Relaxed structures from a DFT study of the gas-phase reaction MoOF4 + SiH3OH → Mo(OSiH3)(OH)F4; second reactant: a molecular model of a lone silanol, in its smallest model, surface modeled: silica

They can include metastable forms and fragments. Learned potentials proposed many of the starting structures.

A free molecule (4 F, 4 H, 1 Mo, 2 O and 1 Si atoms, singlet), relaxed in ωB97X-D3(BJ):
12
pbc="F F F"
Mo 0.856 -0.604 0.391
F 1.076 0.508 1.843
F 1.039 -1.999 1.556
F 0.76 0.848 -0.842
F 0.587 -1.868 -0.923
O 2.626 -0.451 -0.057
H 3.005 0.185 -0.68
O -0.93 -0.311 0.45
Si -2.027 0.729 -0.298
H -1.969 0.496 -1.756
H -1.677 2.117 0.065
H -3.347 0.35 0.252

The reactants' complex (4 F, 4 H, 1 Mo, 2 O and 1 Si atoms, singlet), relaxed in ωB97X-D3(BJ):
12
pbc="F F F"
Mo 1.422 -0.809 0.322
F 0.348 -1.754 1.486
F 1.988 0.535 -0.813
F 0.319 -1.393 -1.051
F 1.9 0.281 1.738
O 2.696 -1.83 0.212
O -0.427 0.66 0.447
H -0.325 1.393 1.063
Si -1.716 0.707 -0.644
H -2.448 -0.569 -0.542
H -1.193 0.933 -2.006
H -2.565 1.846 -0.213
